Relaxed structures from a DFT study of these cases:
- (cyclopentadienyl)tris(dimethylamido)hafnium adsorbed on a full inhibitor layer of 1,3-dimethylimidazol-2-ylidene (bound by IMe + H* → C5H9N2*; 0.8 per nm²) on amorphous HfO2 with 6.7 OH per nm²
- the reaction O-H* + HfCp(NMe2)3 → O-Hf(C5H5)(NMe2)2* + HNMe2 (HfCp(NMe2)3 = (cyclopentadienyl)tris(dimethylamido)hafnium) at a full inhibitor layer of 1,3-dimethylimidazol-2-ylidene (bound by IMe + H* → C5H9N2*; 0.8 per nm²) on amorphous HfO2 with 6.7 OH per nm²
- the reaction HfCp(NMe2)3 → HfCp(NMe2)3* (between the inhibitors; HfCp(NMe2)3 = (cyclopentadienyl)tris(dimethylamido)hafnium) at a full inhibitor layer of 1,3-dimethylimidazol-2-ylidene (bound by IMe + H* → C5H9N2*; 0.8 per nm²) on amorphous HfO2 with 6.7 OH per nm²

They can include metastable forms and reference structures, such as a clean host or a free molecule. Learned potentials proposed many of the starting structures, and made any amorphous part.

A slab (C16H45Hf29N5O63), relaxed in r2SCAN+rVV10 with the first 49 atoms held:
158
Lattice="11.0452 0 0 -0.3012 10.8186 0 0 0 32.5" pbc="T T F"
H 3.936 6.808 6
O 4.147 7.473 6.655
H 0.503 1.544 7.021
H 2.618 3.776 7.005
O 1.034 0.885 7.479
O 1.971 3.436 7.627
H 6.892 8.544 7.691
O 1.544 9.102 7.869
O 9.528 8.735 8.066
Hf 3.057 7.979 8.209
H 4.377 10.627 8.22
O 2.018 6.307 8.3
O 4.565 9.685 8.312
O 6.901 8.257 8.61
Hf -0.088 9.996 8.559
O 10.165 4.413 8.75
Hf 2.333 1.742 8.914
O 4.261 1.958 8.916
Hf 1.026 4.792 8.981
H 6.879 6.044 8.958
O 9.872 0.572 9.287
O 6.962 5.309 9.578
O 7.571 2.533 9.751
Hf 8.725 8.243 9.782
O 1.72 0.124 9.932
Hf 5.617 9.168 10.042
O 1.548 3.061 10.13
Hf 8.717 4.309 10.109
O 3.958 7.954 10.117
Hf 5.618 2.347 10.356
O 9.403 6.454 10.389
O 10.53 9.066 10.431
O 5.564 0.263 10.567
Hf 8.797 1.012 10.78
O 7.66 9.826 10.836
O 0.983 5.385 10.872
O 5.046 4.194 10.951
O 6.887 7.56 10.973
O 9.74 2.813 11.216
Hf 6.206 5.764 11.69
O 1.466 8.172 11.661
Hf 0.733 10.249 11.7
Hf -0.152 6.857 11.828
Hf 0.517 3.438 11.92
O 7.726 4.499 11.956
O 4.279 2.079 12.061
O 6.846 1.814 12.203
Hf 3.387 7.977 12.179
O 5.192 9.052 12.168
O 9.954 0.18 12.275
O 4.178 6.144 12.339
O 0.992 1.485 12.361
Hf 5.149 0.316 12.647
O 10.286 5.042 12.609
O 2.783 10.187 12.574
Hf 4.023 3.963 12.797
O 9.413 8.105 12.817
Hf 7.376 8.696 12.755
O 2.047 4.031 13.124
O 6.774 6.894 13.468
O 6.688 10.465 13.509
Hf 7.45 3.163 13.591
O 5.806 4.374 13.585
O 0.438 9.909 13.738
O 0.413 6.852 13.936
Hf 10.765 1.066 13.997
O -0.053 3.144 14.228
O 8.835 1.761 14.313
O 3.01 8.111 14.266
O 4.451 0.131 14.554
O 3.881 2.765 14.561
Hf 10.275 5.132 14.594
Hf 2.266 10.087 14.747
Hf 10.148 8.619 14.757
O 8.312 4.709 14.875
H 5.715 5.068 14.889
O 7.918 8.757 14.884
O 6.48 1.942 15.023
O 1.557 1.205 15.09
Hf 1.933 3.304 15.087
O 3.212 5.213 15.067
Hf 7.827 0.205 15.167
Hf 7.499 6.708 15.392
Hf 1.924 6.819 15.399
O 9.582 10.538 15.418
O 9.536 6.841 15.635
O 5.803 5.509 15.818
O 0.789 4.977 15.881
O 0.981 8.646 15.886
Hf 4.682 1.6 15.961
O 6.431 0.133 16.743
H 6.384 3.368 16.743
O 3.151 10.755 16.704
Hf 4.136 4.828 16.831
O 3.003 3.125 16.898
H 5.866 10.089 17.087
O 5.55 3.179 17.192
O 2.928 6.54 17.205
O 7.089 7.374 17.24
H 0.183 10.707 17.337
H 2.654 10.711 17.523
H 1.467 1.314 17.745
H 9.52 5.307 17.725
H 6.31 7.084 17.721
H 7.825 4.79 17.774
H 0.298 3.491 17.907
C 10.478 2.858 18.028
C 0.63 0.693 18.058
N 10.485 1.528 18.082
N 9.216 3.278 18.144
H 3.021 6.96 18.141
H 4.467 8.692 18.121
C 9.192 1.08 18.219
C 8.8 4.674 18.241
H 8.956 0.031 18.275
C 8.392 2.181 18.263
H 7.321 2.272 18.344
H 1.954 8.903 18.356
H 1.145 5.476 18.732
O 4.659 5.437 18.79
H 0.798 0.29 19.058
H 5.389 4.912 19.136
H 2.615 3.299 19.222
C 4.427 8.469 19.2
H 8.739 4.964 19.291
C 2.056 8.542 19.392
N 3.233 7.704 19.54
H 5.336 7.921 19.463
H 1.146 7.984 19.615
C 1.39 5.089 19.713
H 4.464 9.432 19.732
C 2.18 3.941 19.977
H 2.083 9.419 20.059
H 4.856 3.079 20.461
H 6.579 3.477 20.492
Hf 3.581 5.945 20.741
C 1.044 5.673 20.954
C 5.633 3.552 21.066
H 0.461 6.568 21.105
C 2.331 3.832 21.379
N 5.307 4.922 21.396
H 7.349 5.478 21.511
H 3.495 9.079 21.59
H 2.896 3.076 21.903
H 5.783 2.931 21.966
C 1.627 4.9 21.981
C 6.421 5.512 22.108
H 6.215 6.554 22.35
N 3.763 7.164 22.404
C 3.567 8.586 22.555
H 6.639 4.976 23.047
H 1.56 5.1 23.039
H 2.65 8.818 23.124
H 4.4 9.048 23.108
H 4.057 5.489 23.649
C 3.892 6.566 23.719
H 2.992 6.739 24.332
H 4.739 6.994 24.277

A slab (C16H45Hf29N5O63), relaxed in r2SCAN+rVV10 with the first 49 atoms held:
158
Lattice="11.0452 0 0 -0.3012 10.8186 0 0 0 32.5" pbc="T T F"
H 3.936 6.808 6
O 4.147 7.473 6.655
H 0.503 1.544 7.021
H 2.618 3.776 7.005
O 1.034 0.885 7.479
O 1.971 3.436 7.627
H 6.892 8.544 7.691
O 1.544 9.102 7.869
O 9.528 8.735 8.066
Hf 3.057 7.979 8.209
H 4.377 10.627 8.22
O 2.018 6.307 8.3
O 4.565 9.685 8.312
O 6.901 8.257 8.61
Hf -0.088 9.996 8.559
O 10.165 4.413 8.75
Hf 2.333 1.742 8.914
O 4.261 1.958 8.916
Hf 1.026 4.792 8.981
H 6.879 6.044 8.958
O 9.872 0.572 9.287
O 6.962 5.309 9.578
O 7.571 2.533 9.751
Hf 8.725 8.243 9.782
O 1.72 0.124 9.932
Hf 5.617 9.168 10.042
O 1.548 3.061 10.13
Hf 8.717 4.309 10.109
O 3.958 7.954 10.117
Hf 5.618 2.347 10.356
O 9.403 6.454 10.389
O 10.53 9.066 10.431
O 5.564 0.263 10.567
Hf 8.797 1.012 10.78
O 7.66 9.826 10.836
O 0.983 5.385 10.872
O 5.046 4.194 10.951
O 6.887 7.56 10.973
O 9.74 2.813 11.216
Hf 6.206 5.764 11.69
O 1.466 8.172 11.661
Hf 0.733 10.249 11.7
Hf -0.152 6.857 11.828
Hf 0.517 3.438 11.92
O 7.726 4.499 11.956
O 4.279 2.079 12.061
O 6.846 1.814 12.203
Hf 3.387 7.977 12.179
O 5.192 9.052 12.168
O 9.962 0.18 12.268
O 4.173 6.144 12.338
O 0.995 1.488 12.362
O 10.283 5.042 12.601
O 2.785 10.199 12.584
Hf 5.145 0.314 12.655
Hf 4.017 3.963 12.793
O 9.413 8.107 12.826
Hf 7.373 8.681 12.757
O 2.043 4.032 13.131
O 6.778 6.879 13.459
O 6.694 10.457 13.494
Hf 7.444 3.162 13.587
O 5.799 4.368 13.576
O 0.44 9.913 13.741
O 0.429 6.85 13.922
Hf 10.764 1.07 13.991
O -0.058 3.145 14.23
O 8.832 1.76 14.308
O 3.018 8.121 14.269
O 4.475 0.101 14.58
O 3.869 2.76 14.572
Hf 10.283 5.131 14.583
Hf 10.153 8.622 14.761
Hf 2.264 10.1 14.76
O 8.314 4.716 14.856
H 5.676 5.119 14.86
O 7.897 8.735 14.909
O 6.471 1.927 14.996
O 1.538 1.21 15.099
Hf 1.93 3.309 15.101
O 3.227 5.223 15.066
Hf 7.822 0.199 15.152
Hf 7.524 6.668 15.39
Hf 1.932 6.82 15.389
O 9.567 10.538 15.406
O 9.56 6.837 15.616
O 5.779 5.552 15.783
O 0.804 4.993 15.855
O 0.982 8.64 15.882
Hf 4.692 1.614 15.964
O 3.393 0.027 16.718
O 6.506 0.2 16.789
H 6.412 3.364 16.833
Hf 4.144 4.848 16.834
O 2.975 3.175 16.925
O 5.532 3.188 17.188
O 2.872 6.504 17.25
H 10.569 0.637 17.271
O 7.28 7.09 17.345
H 5.996 10.201 17.255
H 2.749 0.197 17.412
H 4.536 8.694 17.724
H 6.456 6.849 17.782
H 0.949 1.476 17.912
H -0.109 6.399 17.92
H 8.163 1.886 18.036
C 10.944 1.253 18.09
N 10.227 2.525 18.13
C 8.859 2.707 18.12
H 3.097 7.007 18.117
H 0.842 3.866 18.244
C 8.646 4.046 18.244
H 9.196 6.61 18.237
C 10.821 3.712 18.254
H 7.746 4.637 18.258
N 9.877 4.653 18.329
H 2.033 8.944 18.313
C 10.1 6.082 18.539
O 4.878 5.6 18.676
C 4.608 8.657 18.823
H 10.821 0.741 19.044
H 5.605 5.079 19.05
H 5.579 8.22 19.082
H 4.621 9.697 19.181
H 1.534 5.628 19.33
C 2.28 8.67 19.349
N 3.511 7.896 19.412
H 10.314 6.253 19.594
H 1.44 8.091 19.735
H 3.062 3.485 19.831
H 2.34 9.601 19.936
C 1.933 5.349 20.292
H 7.187 3.579 20.64
C 2.765 4.235 20.552
H 8.067 5.739 20.609
Hf 4.21 6.325 20.721
H 5.455 3.299 20.797
N 6.049 5.308 21.097
C 6.286 3.881 21.2
H 4.015 9.511 21.22
C 7.29 6.016 21.341
H 7.141 7.096 21.282
C 1.832 6.11 21.481
H 1.295 7.038 21.61
C 3.187 4.321 21.9
N 4.757 7.761 22.111
H 6.452 3.55 22.241
C 4.413 9.163 22.169
H 7.708 5.789 22.337
H 3.845 3.633 22.408
H 5.29 9.784 22.415
C 2.607 5.473 22.473
H 3.659 9.37 22.948
H 5.537 6.296 23.41
C 5.283 7.357 23.402
H 2.756 5.824 23.482
H 6.192 7.924 23.66
H 4.557 7.542 24.211

A slab (C16H45Hf29N5O63), relaxed in r2SCAN+rVV10 with the first 49 atoms held:
158
Lattice="11.0452 0 0 -0.3012 10.8186 0 0 0 32.5" pbc="T T F"
H 3.936 6.808 6
O 4.147 7.473 6.655
H 0.503 1.544 7.021
H 2.618 3.776 7.005
O 1.034 0.885 7.479
O 1.971 3.436 7.627
H 6.892 8.544 7.691
O 1.544 9.102 7.869
O 9.528 8.735 8.066
Hf 3.057 7.979 8.209
H 4.377 10.627 8.22
O 2.018 6.307 8.3
O 4.565 9.685 8.312
O 6.901 8.257 8.61
Hf -0.088 9.996 8.559
O 10.165 4.413 8.75
Hf 2.333 1.742 8.914
O 4.261 1.958 8.916
Hf 1.026 4.792 8.981
H 6.879 6.044 8.958
O 9.872 0.572 9.287
O 6.962 5.309 9.578
O 7.571 2.533 9.751
Hf 8.725 8.243 9.782
O 1.72 0.124 9.932
Hf 5.617 9.168 10.042
O 1.548 3.061 10.13
Hf 8.717 4.309 10.109
O 3.958 7.954 10.117
Hf 5.618 2.347 10.356
O 9.403 6.454 10.389
O 10.53 9.066 10.431
O 5.564 0.263 10.567
Hf 8.797 1.012 10.78
O 7.66 9.826 10.836
O 0.983 5.385 10.872
O 5.046 4.194 10.951
O 6.887 7.56 10.973
O 9.74 2.813 11.216
Hf 6.206 5.764 11.69
O 1.466 8.172 11.661
Hf 0.733 10.249 11.7
Hf -0.152 6.857 11.828
Hf 0.517 3.438 11.92
O 7.726 4.499 11.956
O 4.279 2.079 12.061
O 6.846 1.814 12.203
Hf 3.387 7.977 12.179
O 5.192 9.052 12.168
O 9.966 0.176 12.264
O 4.181 6.146 12.334
O 1.001 1.484 12.371
O 10.279 5.038 12.597
O 2.788 10.198 12.585
Hf 5.152 0.317 12.651
Hf 4.021 3.971 12.807
O 9.408 8.111 12.817
Hf 7.374 8.682 12.756
O 2.044 4.008 13.11
O 6.782 6.878 13.463
O 6.706 10.462 13.492
Hf 7.462 3.164 13.583
O 5.81 4.356 13.59
O 0.45 9.914 13.735
O 0.407 6.857 13.918
Hf 10.766 1.064 13.993
O -0.06 3.145 14.222
O 8.841 1.755 14.299
O 3.03 8.126 14.269
O 4.494 0.081 14.578
O 3.87 2.728 14.569
Hf 10.288 5.143 14.578
Hf 10.163 8.608 14.75
Hf 2.28 10.082 14.739
O 8.32 4.712 14.876
H 5.702 5.094 14.877
O 7.901 8.739 14.906
O 6.504 1.931 15.025
O 3.24 5.188 14.968
O 1.523 1.199 15.134
Hf 1.922 3.295 15.083
Hf 7.835 0.195 15.153
Hf 7.517 6.685 15.397
Hf 1.962 6.812 15.418
O 9.58 10.527 15.408
O 9.555 6.84 15.633
O 0.809 4.984 15.849
O 5.788 5.542 15.798
O 0.989 8.649 15.87
Hf 4.717 1.607 15.951
O 3.372 0.097 16.754
O 6.458 0.105 16.751
H 6.34 3.452 16.755
Hf 4.074 4.9 16.786
O 2.932 3.208 16.914
H 5.898 10.045 17.055
H 2.624 0.546 17.161
O 5.52 3.206 17.205
O 2.92 6.508 17.158
H 0.246 10.58 17.195
O 7.186 7.199 17.323
H 10.461 5.125 17.61
H 6.405 6.82 17.741
H 8.692 5.053 17.78
H 0.788 2.919 18.042
C 10.823 2.531 18.111
N 9.698 3.255 18.125
C 0.367 0.118 18.209
C 9.119 1.136 18.229
N 10.488 1.241 18.191
C 8.621 2.402 18.191
H 7.601 2.749 18.212
C 9.639 4.712 18.193
H 8.618 0.185 18.284
H 3.365 7.26 18.472
H 4.472 9.35 18.59
H 1.288 0.439 18.692
O 4.894 5.475 18.769
H 10.665 10.134 18.793
H 5.518 4.748 18.893
H 1.525 5.214 18.902
H 2.184 9.248 18.953
H 9.714 5.026 19.235
H 5.562 8.083 19.203
H 3.187 3.177 19.321
N 3.493 7.676 19.432
C 4.626 8.615 19.388
H 1.396 7.767 19.511
H 7.158 5.654 19.661
C 2.251 8.423 19.67
C 1.853 4.863 19.872
C 2.751 3.794 20.095
H 4.702 9.143 20.34
H 7.568 4.132 20.499
C 7.197 5.164 20.636
Hf 4.048 5.882 20.749
H 2.23 8.817 20.688
C 1.554 5.448 21.125
H 7.969 5.69 21.223
N 5.922 5.203 21.312
H 0.898 6.289 21.292
C 3.016 3.724 21.482
H 3.678 3.022 21.966
C 2.274 4.747 22.122
H 6.161 7.548 22.157
N 4.083 7.236 22.334
H 5.242 8.994 22.619
H 6.413 3.66 22.681
C 6.077 4.709 22.667
C 5.31 7.9 22.74
H 2.043 7.324 22.883
H 2.911 8.853 23.047
C 3.005 7.759 23.148
H 5.139 4.772 23.221
H 2.266 4.957 23.18
H 6.824 5.294 23.226
H 5.526 7.72 23.805
H 3.181 7.565 24.219

A slab (C16H45Hf29N5O63), relaxed in r2SCAN+rVV10 with the first 49 atoms held:
158
Lattice="11.0452 0 0 -0.3012 10.8186 0 0 0 32.5" pbc="T T F"
H 3.936 6.808 6
O 4.147 7.473 6.655
H 0.503 1.544 7.021
H 2.618 3.776 7.005
O 1.034 0.885 7.479
O 1.971 3.436 7.627
H 6.892 8.544 7.691
O 1.544 9.102 7.869
O 9.528 8.735 8.066
Hf 3.057 7.979 8.209
H 4.377 10.627 8.22
O 2.018 6.307 8.3
O 4.565 9.685 8.312
O 6.901 8.257 8.61
Hf -0.088 9.996 8.559
O 10.165 4.413 8.75
Hf 2.333 1.742 8.914
O 4.261 1.958 8.916
Hf 1.026 4.792 8.981
H 6.879 6.044 8.958
O 9.872 0.572 9.287
O 6.962 5.309 9.578
O 7.571 2.533 9.751
Hf 8.725 8.243 9.782
O 1.72 0.124 9.932
Hf 5.617 9.168 10.042
O 1.548 3.061 10.13
Hf 8.717 4.309 10.109
O 3.958 7.954 10.117
Hf 5.618 2.347 10.356
O 9.403 6.454 10.389
O 10.53 9.066 10.431
O 5.564 0.263 10.567
Hf 8.797 1.012 10.78
O 7.66 9.826 10.836
O 0.983 5.385 10.872
O 5.046 4.194 10.951
O 6.887 7.56 10.973
O 9.74 2.813 11.216
Hf 6.206 5.764 11.69
O 1.466 8.172 11.661
Hf 0.733 10.249 11.7
Hf -0.152 6.857 11.828
Hf 0.517 3.438 11.92
O 7.726 4.499 11.956
O 4.279 2.079 12.061
O 6.846 1.814 12.203
Hf 3.387 7.977 12.179
O 5.192 9.052 12.168
O 9.962 0.177 12.27
O 4.173 6.147 12.337
O 0.996 1.488 12.367
O 10.291 5.046 12.615
O 2.785 10.2 12.583
Hf 5.143 0.319 12.658
Hf 4.015 3.963 12.793
O 9.409 8.106 12.808
Hf 7.366 8.688 12.752
O 2.04 4.035 13.13
O 6.775 6.886 13.461
O 6.69 10.461 13.494
Hf 7.447 3.161 13.59
O 5.801 4.371 13.572
O 0.446 9.909 13.741
O 0.418 6.865 13.934
Hf 10.763 1.069 13.995
O -0.055 3.144 14.239
O 8.835 1.761 14.312
O 3.007 8.123 14.27
O 3.869 2.752 14.543
O 4.471 0.1 14.583
Hf 10.286 5.134 14.602
Hf 10.137 8.617 14.729
Hf 2.273 10.106 14.756
O 8.317 4.716 14.863
H 5.707 5.08 14.85
O 7.91 8.743 14.887
O 6.474 1.931 14.993
O 1.532 1.202 15.114
Hf 1.935 3.313 15.103
O 3.229 5.219 15.06
Hf 7.819 0.202 15.153
Hf 7.511 6.677 15.386
Hf 1.937 6.816 15.4
O 9.572 10.533 15.404
O 9.548 6.85 15.632
O 5.798 5.523 15.778
O 0.815 4.996 15.863
O 0.979 8.644 15.908
Hf 4.689 1.631 15.968
O 3.376 0.058 16.738
O 6.474 0.179 16.761
Hf 4.164 4.84 16.818
O 3.041 3.133 16.883
H 6.455 3.345 16.942
H 0.391 1.273 17.213
O 5.543 3.178 17.208
O 2.933 6.533 17.224
H 5.964 10.166 17.204
O 7.152 7.251 17.285
H 2.708 0.369 17.357
H 9.858 2.03 17.482
H 0.225 9.614 17.558
H 6.374 6.89 17.726
C 10.659 1.461 17.955
H 10.744 7.255 18.035
H 4.556 8.785 17.976
H 3.123 6.99 18.122
C 10.399 9.814 18.177
H 9.015 6.939 18.325
N 10.134 0.181 18.412
H 2.131 8.97 18.414
O 4.919 5.578 18.659
C 9.907 7.436 18.704
N 9.634 8.87 18.725
H 0.019 2.025 18.796
H 5.65 5.007 18.928
H 1.426 5.289 19.002
C 4.611 8.581 19.057
C 8.666 10.803 19.117
H 5.556 8.063 19.247
C 8.54 9.463 19.31
H 8.326 0.802 19.394
C 2.269 8.577 19.433
H 3.064 3.247 19.497
N 3.478 7.78 19.504
H 4.656 9.554 19.571
H 10.146 7.102 19.713
H 1.397 7.971 19.68
H 7.771 8.88 19.784
H 6.931 3.674 19.981
C 1.823 5.026 19.974
H 2.284 9.442 20.116
C 2.698 3.945 20.238
H 7.716 5.93 20.41
H 5.399 3.129 20.666
Hf 4.06 6.08 20.698
C 6.267 3.757 20.868
N 5.894 5.124 21.154
C 1.603 5.713 21.193
C 7.098 5.909 21.328
H 0.999 6.596 21.339
H 3.767 9.197 21.502
C 3.018 3.971 21.617
H 6.849 6.939 21.594
H 6.829 3.305 21.703
H 3.676 3.29 22.134
H 7.741 5.498 22.125
C 2.337 5.059 22.208
N 4.459 7.37 22.274
C 4.088 8.756 22.441
H 4.933 9.352 22.824
H 2.388 5.354 23.244
H 3.269 8.88 23.171
H 5.207 5.809 23.472
C 4.917 6.857 23.552
H 5.788 7.422 23.922
H 4.137 6.946 24.327

A slab (C5H22Hf28N2O63), relaxed in r2SCAN+rVV10 with the first 49 atoms held:
120
Lattice="11.0452 0 0 -0.3012 10.8186 0 0 0 27.5" pbc="T T F"
H 3.936 6.808 6
O 4.147 7.473 6.655
H 0.503 1.544 7.021
H 2.618 3.776 7.005
O 1.034 0.885 7.479
O 1.971 3.436 7.627
H 6.892 8.544 7.691
O 1.544 9.102 7.869
O 9.528 8.735 8.066
Hf 3.057 7.979 8.209
H 4.377 10.627 8.22
O 2.018 6.307 8.3
O 4.565 9.685 8.312
O 6.901 8.257 8.61
Hf -0.088 9.996 8.559
O 10.165 4.413 8.75
Hf 2.333 1.742 8.914
O 4.261 1.958 8.916
Hf 1.026 4.792 8.981
H 6.879 6.044 8.958
O 9.872 0.572 9.287
O 6.962 5.309 9.578
O 7.571 2.533 9.751
Hf 8.725 8.243 9.782
O 1.72 0.124 9.932
Hf 5.617 9.168 10.042
O 1.548 3.061 10.13
Hf 8.717 4.309 10.109
O 3.958 7.954 10.117
Hf 5.618 2.347 10.356
O 9.403 6.454 10.389
O 10.53 9.066 10.431
O 5.564 0.263 10.567
Hf 8.797 1.012 10.78
O 7.66 9.826 10.836
O 0.983 5.385 10.872
O 5.046 4.194 10.951
O 6.887 7.56 10.973
O 9.74 2.813 11.215
Hf 6.206 5.764 11.69
O 1.466 8.172 11.661
Hf 0.733 10.249 11.7
Hf -0.152 6.857 11.828
Hf 0.517 3.438 11.92
O 7.726 4.499 11.956
O 4.279 2.079 12.061
O 6.846 1.814 12.203
Hf 3.387 7.977 12.179
O 5.192 9.052 12.168
O 9.955 0.183 12.276
O 4.175 6.144 12.338
O 0.994 1.489 12.361
Hf 5.149 0.316 12.648
O 10.285 5.042 12.607
O 2.781 10.187 12.572
Hf 4.019 3.96 12.79
O 9.412 8.104 12.816
Hf 7.377 8.698 12.753
O 2.045 4.049 13.134
O 6.765 6.901 13.47
O 6.687 10.467 13.501
Hf 7.445 3.161 13.593
O 5.802 4.372 13.571
O 0.435 9.91 13.739
O 0.406 6.853 13.938
Hf 10.77 1.071 14.001
O -0.049 3.147 14.234
O 8.836 1.764 14.314
O 2.997 8.106 14.264
O 4.449 0.125 14.554
O 3.878 2.775 14.562
Hf 10.262 5.131 14.591
Hf 2.262 10.085 14.747
Hf 10.14 8.623 14.761
O 8.305 4.704 14.876
H 5.709 5.043 14.89
O 7.919 8.767 14.88
O 6.471 1.937 15.015
O 1.562 1.209 15.091
Hf 1.942 3.326 15.105
O 3.201 5.227 15.132
Hf 7.827 0.204 15.162
Hf 7.475 6.714 15.394
Hf 1.905 6.818 15.396
O 9.585 10.545 15.426
O 9.518 6.843 15.635
O 5.811 5.473 15.816
O 0.77 4.984 15.886
O 0.974 8.648 15.891
Hf 4.668 1.598 15.959
O 6.447 0.124 16.743
H 6.383 3.339 16.73
O 3.141 10.741 16.705
O 3.014 3.11 16.915
Hf 4.175 4.815 16.896
H 5.902 10.069 17.076
O 5.56 3.144 17.196
O 2.883 6.542 17.249
O 6.993 7.421 17.203
H 0.565 0.086 17.297
H 2.584 10.751 17.484
H 9.425 5.418 17.677
H 6.29 7.02 17.732
H 1.524 1.508 17.793
H 7.749 4.832 17.755
H 0.279 3.667 17.892
C 10.48 3.006 18.032
C 0.686 0.861 18.054
N 10.524 1.674 18.079
N 9.203 3.385 18.133
H 3.015 7.024 18.067
H 9.039 0.133 18.241
C 9.244 1.188 18.2
C 8.411 2.264 18.24
C 8.735 4.766 18.21
H 7.337 2.322 18.306
O 4.816 5.59 18.668
H 0.829 0.418 19.04
H 5.371 5.03 19.216
H 8.667 5.073 19.254

A slab (C5H22Hf28N2O63), relaxed in r2SCAN+rVV10 with the first 49 atoms held:
120
Lattice="11.0452 0 0 -0.3012 10.8186 0 0 0 27.5" pbc="T T F"
H 3.936 6.808 6
O 4.147 7.473 6.655
H 0.503 1.544 7.021
H 2.618 3.776 7.005
O 1.034 0.885 7.479
O 1.971 3.436 7.627
H 6.892 8.544 7.691
O 1.544 9.102 7.869
O 9.528 8.735 8.066
Hf 3.057 7.979 8.209
H 4.377 10.627 8.22
O 2.018 6.307 8.3
O 4.565 9.685 8.312
O 6.901 8.257 8.61
Hf -0.088 9.996 8.559
O 10.165 4.413 8.75
Hf 2.333 1.742 8.914
O 4.261 1.958 8.916
Hf 1.026 4.792 8.981
H 6.879 6.044 8.958
O 9.872 0.572 9.287
O 6.962 5.309 9.578
O 7.571 2.533 9.751
Hf 8.725 8.243 9.782
O 1.72 0.124 9.932
Hf 5.617 9.168 10.042
O 1.548 3.061 10.13
Hf 8.717 4.309 10.109
O 3.958 7.954 10.117
Hf 5.618 2.347 10.356
O 9.403 6.454 10.389
O 10.53 9.066 10.431
O 5.564 0.263 10.567
Hf 8.797 1.012 10.78
O 7.66 9.826 10.836
O 0.983 5.385 10.872
O 5.046 4.194 10.951
O 6.887 7.56 10.973
O 9.74 2.813 11.215
Hf 6.206 5.764 11.69
O 1.466 8.172 11.661
Hf 0.733 10.249 11.7
Hf -0.152 6.857 11.828
Hf 0.517 3.438 11.92
O 7.726 4.499 11.956
O 4.279 2.079 12.061
O 6.846 1.814 12.203
Hf 3.387 7.977 12.179
O 5.192 9.052 12.168
O 9.952 0.185 12.278
O 4.178 6.146 12.34
O 0.992 1.489 12.361
O 10.282 5.042 12.606
O 2.779 10.187 12.572
Hf 5.146 0.318 12.653
Hf 7.382 8.7 12.749
Hf 4.015 3.962 12.79
O 9.413 8.107 12.82
O 2.042 4.062 13.137
O 6.779 6.896 13.46
O 6.694 10.466 13.493
Hf 7.438 3.158 13.591
O 5.798 4.375 13.574
O 0.432 9.91 13.738
O 0.405 6.848 13.939
Hf 10.77 1.073 14.004
O -0.046 3.147 14.235
O 8.836 1.772 14.319
O 2.998 8.103 14.265
O 3.863 2.76 14.539
O 4.451 0.109 14.56
Hf 10.267 5.126 14.59
Hf 2.26 10.082 14.75
Hf 10.145 8.622 14.764
O 8.303 4.706 14.875
H 5.681 5.08 14.888
O 7.907 8.757 14.894
O 6.461 1.922 14.99
O 1.56 1.207 15.092
Hf 1.952 3.33 15.114
O 3.221 5.223 15.149
Hf 7.813 0.214 15.156
Hf 7.477 6.688 15.37
Hf 1.911 6.804 15.396
O 9.575 10.542 15.427
O 9.516 6.84 15.639
O 5.798 5.519 15.807
O 0.773 4.982 15.881
O 0.971 8.642 15.886
Hf 4.647 1.611 15.958
O 6.432 0.109 16.742
H 6.409 3.327 16.703
O 3.125 10.754 16.713
O 3.034 3.1 16.917
Hf 4.204 4.837 16.935
H 5.782 10.066 17.002
O 5.568 3.135 17.136
O 6.991 7.37 17.233
H 0.518 0.239 17.289
O 2.808 6.507 17.281
H 2.835 0 17.465
H 7.516 8.108 17.551
H 9.18 5.486 17.681
H 1.46 1.665 17.806
H 0.148 3.804 17.914
H 7.538 4.854 17.997
C 0.63 1.002 18.059
N 10.451 1.789 18.11
C 10.37 3.12 18.076
H 2.964 7.042 18.061
N 9.085 3.464 18.214
H 9.011 0.211 18.302
C 9.187 1.271 18.259
C 8.327 2.323 18.331
C 8.579 4.832 18.312
H 7.254 2.362 18.426
H 5.603 6.376 18.442
O 5.018 5.616 18.578
H 0.79 0.546 19.037
H 8.631 5.165 19.348
